Relaxed surfaces of BPt2 (Pnnm)

Miller indices refer to the conventional cell with roughly a = 4.7 Å, b = 5.2 Å, c = 3.2 Å. A slab's termination, or an adsorbate's site, needn't be the most stable one. Unless it was free, the lattice is the bulk crystal's, which may come from another functional.

A (110) slab (6 B and 12 Pt atoms), relaxed in RPBE:
18
Lattice="3.309 0 0 0 7.1241 0 0 0 23.932" pbc="T T F"
Pt 0 6.399 7.258
Pt 1.654 1.382 8.164
B 1.654 6.259 8.541
B 0 2.713 8.563
Pt 1.654 4.071 8.706
Pt 0 6.107 9.997
Pt 0 1.786 10.549
Pt 1.654 3.928 11.613
B 1.654 1.753 11.966
B 0 5.315 11.966
Pt 1.654 6.703 12.319
Pt 0 1.721 13.383
Pt 0 4.524 13.935
Pt 1.654 6.56 15.226
B 0 0.794 15.369
B 1.654 4.372 15.391
Pt 1.654 2.125 15.768
Pt 0 4.232 16.674

A (110) slab with C added as an adsorbate (12 B, 1 C and 24 Pt atoms), relaxed in RPBE with the first 24 atoms held:
37
Lattice="6.6179 0 0 0 7.1241 0 0 0 23.932" pbc="T T F"
Pt 0 6.399 6.008
Pt 3.309 6.399 6.008
Pt 1.654 1.382 6.914
Pt 4.963 1.382 6.914
B 0 2.713 7.313
B 3.309 2.713 7.313
B 1.654 6.259 7.291
B 4.963 6.259 7.291
Pt 1.654 4.071 7.456
Pt 4.963 4.071 7.456
Pt 0 6.107 8.747
Pt 3.309 6.107 8.747
Pt 0 1.786 9.299
Pt 3.309 1.786 9.299
Pt 1.654 3.928 10.363
Pt 4.963 3.928 10.363
B 1.654 1.753 10.716
B 4.963 1.753 10.716
B 0 5.315 10.716
B 3.309 5.315 10.716
Pt 1.654 6.703 11.069
Pt 4.963 6.703 11.069
Pt 0 1.721 12.133
Pt 3.309 1.721 12.133
B 1.654 3.232 12.583
Pt -0.001 4.564 12.696
Pt 3.31 4.564 12.696
B 4.963 4.309 14.112
Pt 4.963 6.525 14.127
B 3.336 0.769 14.151
B 6.591 0.769 14.151
Pt 1.654 6.551 14.217
Pt 1.654 2.159 14.416
Pt 4.963 2.127 14.487
Pt 3.324 4.209 15.489
Pt 6.603 4.209 15.489
C 1.654 5.153 15.558

A (110) slab with C added as an adsorbate (12 B, 1 C and 24 Pt atoms), relaxed in RPBE with the first 24 atoms held:
37
Lattice="6.6179 0 0 0 7.1241 0 0 0 23.932" pbc="T T F"
Pt 0 6.399 6.008
Pt 3.309 6.399 6.008
Pt 1.654 1.382 6.914
Pt 4.963 1.382 6.914
B 0 2.713 7.313
B 3.309 2.713 7.313
B 1.654 6.259 7.291
B 4.963 6.259 7.291
Pt 1.654 4.071 7.456
Pt 4.963 4.071 7.456
Pt 0 6.107 8.747
Pt 3.309 6.107 8.747
Pt 0 1.786 9.299
Pt 3.309 1.786 9.299
Pt 1.654 3.928 10.363
Pt 4.963 3.928 10.363
B 1.654 1.753 10.716
B 4.963 1.753 10.716
B 0 5.315 10.716
B 3.309 5.315 10.716
Pt 1.654 6.703 11.069
Pt 4.963 6.703 11.069
Pt 0 1.721 12.133
Pt 3.309 1.721 12.133
Pt 3.309 4.515 12.67
Pt 6.616 4.483 12.691
B 3.308 0.59 13.95
Pt 1.575 6.528 13.98
Pt 5.042 6.528 13.981
B 1.676 4.382 14.107
B 4.94 4.384 14.109
B 0 0.829 14.316
Pt 1.876 2.07 14.6
Pt 4.74 2.07 14.602
Pt -0.001 3.987 15.385
Pt 3.307 4.363 15.396
C 6.617 2.023 15.472

A (110) slab (12 B and 24 Pt atoms), relaxed in RPBE with the first 24 atoms held:
36
Lattice="6.6179 0 0 0 7.1241 0 0 0 23.932" pbc="T T F"
Pt 0 6.399 6.008
Pt 3.309 6.399 6.008
Pt 1.654 1.382 6.914
Pt 4.963 1.382 6.914
B 0 2.713 7.313
B 3.309 2.713 7.313
B 1.654 6.259 7.291
B 4.963 6.259 7.291
Pt 1.654 4.071 7.456
Pt 4.963 4.071 7.456
Pt 0 6.107 8.747
Pt 3.309 6.107 8.747
Pt 0 1.786 9.299
Pt 3.309 1.786 9.299
Pt 1.654 3.928 10.363
Pt 4.963 3.928 10.363
B 1.654 1.753 10.716
B 4.963 1.753 10.716
B 0 5.315 10.716
B 3.309 5.315 10.716
Pt 1.654 6.703 11.069
Pt 4.963 6.703 11.069
Pt 0 1.721 12.133
Pt 3.309 1.721 12.133
B 1.654 3.279 12.596
Pt 3.366 4.542 12.671
Pt 6.561 4.542 12.671
Pt 4.963 6.597 14.053
B 3.317 0.816 14.191
B 6.61 0.816 14.191
Pt 1.654 6.611 14.23
Pt 1.654 2.226 14.447
B 4.963 4.438 14.365
Pt 4.963 2.213 14.496
Pt 0.189 4.412 15.326
Pt 3.12 4.412 15.326

A (110) slab with CH3 added as an adsorbate (12 B, 1 C, 3 H and 24 Pt atoms), relaxed in RPBE with the first 24 atoms held:
40
Lattice="6.6179 0 0 0 7.1241 0 0 0 23.932" pbc="T T F"
Pt 0 6.399 6.008
Pt 3.309 6.399 6.008
Pt 1.654 1.382 6.914
Pt 4.963 1.382 6.914
B 0 2.713 7.313
B 3.309 2.713 7.313
B 1.654 6.259 7.291
B 4.963 6.259 7.291
Pt 1.654 4.071 7.456
Pt 4.963 4.071 7.456
Pt 0 6.107 8.747
Pt 3.309 6.107 8.747
Pt 0 1.786 9.299
Pt 3.309 1.786 9.299
Pt 1.654 3.928 10.363
Pt 4.963 3.928 10.363
B 1.654 1.753 10.716
B 4.963 1.753 10.716
B 0 5.315 10.716
B 3.309 5.315 10.716
Pt 1.654 6.703 11.069
Pt 4.963 6.703 11.069
Pt 0 1.721 12.133
Pt 3.309 1.721 12.133
Pt 0.001 4.452 12.746
Pt 3.309 4.529 12.684
Pt 1.656 6.542 13.966
Pt 4.966 6.542 13.969
B 0.002 0.771 14.092
B 3.312 0.771 14.112
B 4.982 4.353 14.144
B 1.633 4.354 14.151
Pt 1.66 2.109 14.498
Pt 4.963 2.111 14.498
Pt 3.31 4.22 15.405
Pt 0.003 4.2 15.534
C 0.037 3.935 17.604
H 0.548 3.005 17.882
H 5.618 3.898 17.969
H 0.547 4.803 18.049

A (110) slab with CH3 added as an adsorbate (12 B, 1 C, 3 H and 24 Pt atoms), relaxed in RPBE with the first 24 atoms held:
40
Lattice="6.6179 0 0 0 7.1241 0 0 0 23.932" pbc="T T F"
Pt 0 6.399 6.008
Pt 3.309 6.399 6.008
Pt 1.654 1.382 6.914
Pt 4.963 1.382 6.914
B 0 2.713 7.313
B 3.309 2.713 7.313
B 1.654 6.259 7.291
B 4.963 6.259 7.291
Pt 1.654 4.071 7.456
Pt 4.963 4.071 7.456
Pt 0 6.107 8.747
Pt 3.309 6.107 8.747
Pt 0 1.786 9.299
Pt 3.309 1.786 9.299
Pt 1.654 3.928 10.363
Pt 4.963 3.928 10.363
B 1.654 1.753 10.716
B 4.963 1.753 10.716
B 0 5.315 10.716
B 3.309 5.315 10.716
Pt 1.654 6.703 11.069
Pt 4.963 6.703 11.069
Pt 0 1.721 12.133
Pt 3.309 1.721 12.133
Pt 3.392 4.509 12.72
Pt 6.535 4.509 12.72
B 1.654 4.352 13.939
Pt 1.654 6.579 13.91
Pt 4.963 6.596 14.041
B 3.324 0.82 14.121
B 6.603 0.82 14.121
B 4.963 4.445 14.371
Pt 1.654 2.113 14.464
Pt 4.963 2.228 14.458
Pt 0.221 4.294 15.466
Pt 3.088 4.294 15.466
C 1.654 4.29 17.298
H 0.795 4.89 17.671
H 2.514 4.89 17.671
H 1.654 3.307 17.778
